Relaxed crystal structures

CaYNiSi2 (C2/m), relaxed in r2SCAN:
{"group": "C2/m", "cell": {"a": 10.245, "b": 4.219, "c": 10.124, "beta": 118.39}, "sites": [["Y", "4i", 0.0103, 0, 0.3303], ["Ca", "4i", 0.1908, 0, 0.1068], ["Ni", "4i", 0.7317, 0, 0.3626], ["Si", "4i", 0.3534, 0, 0.4424], ["Si", "4i", 0.5, 0, 0.1246]]}

CaYNiSi2 (C2/m), relaxed in r2SCAN:
{"group": "C2/m", "cell": {"a": 10.674, "b": 4.075, "c": 10.129, "beta": 116.76}, "sites": [["Ca", "4i", -0.0067, 0, 0.335], ["Y", "4i", 0.1873, 0, 0.1137], ["Ni", "4i", 0.7054, 0, 0.3317], ["Si", "4i", 0.3026, 0, 0.4392], ["Si", "4i", 0.4871, 0, 0.1124]]}

CaYNiSi2 (C2/m), relaxed in r2SCAN:
{"group": "C2/m", "cell": {"a": 10.394, "b": 4.173, "c": 10.14, "beta": 117.44}, "sites": [["Y", "4i", 0.011, 0, 0.3394], ["Ca", "4i", 0.1916, 0, 0.1106], ["Si", "4i", 0.7224, 0, 0.3485], ["Ni", "4i", 0.3328, 0, 0.4474], ["Si", "4i", 0.4883, 0, 0.1168]]}

Ca3Y5Ni4Si8 (Pm), relaxed in r2SCAN:
{"group": "Pm", "cell": {"a": 10.215, "b": 4.215, "c": 10.126, "beta": 118.44}, "sites": [["Y", "1a", 0.009, 0, 0.33], ["Y", "1a", 0.989, 0, 0.6683], ["Y", "1b", 0.513, 0.5, 0.3303], ["Y", "1b", 0.487, 0.5, 0.6661], ["Y", "1a", 0.1892, 0, 0.1065], ["Ca", "1a", 0.8065, 0, 0.8905], ["Ca", "1b", 0.689, 0.5, 0.105], ["Ca", "1b", 0.3085, 0.5, 0.8888], ["Ni", "1a", 0.7311, 0, 0.3572], ["Ni", "1a", 0.2673, 0, 0.6365], ["Ni", "1b", 0.2323, 0.5, 0.3524], ["Ni", "1b", 0.7711, 0.5, 0.6406], ["Si", "1a", 0.3532, 0, 0.4371], ["Si", "1a", 0.6493, 0, 0.5577], ["Si", "1b", 0.8527, 0.5, 0.4397], ["Si", "1b", 0.1459, 0.5, 0.5541], ["Si", "1a", 0.4947, 0, 0.1216], ["Si", "1a", 0.4989, 0, 0.8736], ["Si", "1b", 1.0017, 0.5, 0.1237], ["Si", "1b", 0.0048, 0.5, 0.8789]]}

CaY2Ni2Si4 (Cmcm), relaxed in r2SCAN:
{"group": "Cmcm", "cell": {"a": 11.897, "b": 6.869, "c": 8.238}, "sites": [["Ca", "4a", 0, 0, 0], ["Y", "8e", 0.332, 0, 0], ["Ni", "8g", 0.3323, 0.3328, 0.25], ["Si", "4c", 0, 0.3357, 0.25], ["Si", "4c", 0, 0.6788, 0.25], ["Si", "8g", 0.1726, 0.1614, 0.25]]}

CaYNiSi2 (Cmcm), relaxed in r2SCAN:
{"group": "Cmcm", "cell": {"a": 4.318, "b": 23.865, "c": 3.963}, "sites": [["Ca", "4c", 0, 0.428, 0.25], ["Y", "4c", 0, 0.7006, 0.25], ["Ni", "4c", 0, 0.1226, 0.25], ["Si", "4c", 0, 0.0295, 0.25], ["Si", "4c", 0, 0.8287, 0.25]]}

CaY2Ni2Si4 (I41/amd), relaxed in r2SCAN:
{"group": "I4_1/amd", "origin": 1, "cell": {"a": 4.019, "c": 41.37}, "sites": [["Ca", "4a", 0, 0, 0], ["Y", "8e", 0, 0, 0.3336], ["Ni", "8e", 0, 0, 0.1951], ["Si", "8e", 0, 0, 0.4705], ["Si", "8e", 0, 0, 0.1412]]}
